Relaxed point defects in NdMg12 (I4/mmm)

Each is one defect in a periodic cell, named by the atoms that it adds and removes. Nearby atoms may have rearranged, and its site needn't be the most stable one. Unless it was free, the lattice is the bulk crystal's, which may come from another functional.

One interstitial H atom (HMg12Nd), relaxed in r2SCAN with the lattice free:
14
Lattice="0.021 0.0057 -5.8868 -5.1083 5.1812 -8.8173 5.0924 5.1481 8.8074" pbc="T T T"
H -3.128 5.651 -7.719
Mg -0.039 3.623 -5.873
Mg -0.034 6.664 -5.872
Mg -2.996 5.122 -5.804
Nd 0.007 10.323 -5.843
Mg -0.061 2.218 -2.884
Mg -1.537 5.117 -2.938
Mg 1.474 5.125 -2.93
Mg -0.06 8.057 -2.911
Mg 2.545 2.585 -1.511
Mg 2.516 7.697 -1.454
Mg 2.918 5.113 0.005
Mg 2.459 2.493 1.441
Mg 2.494 7.653 1.498
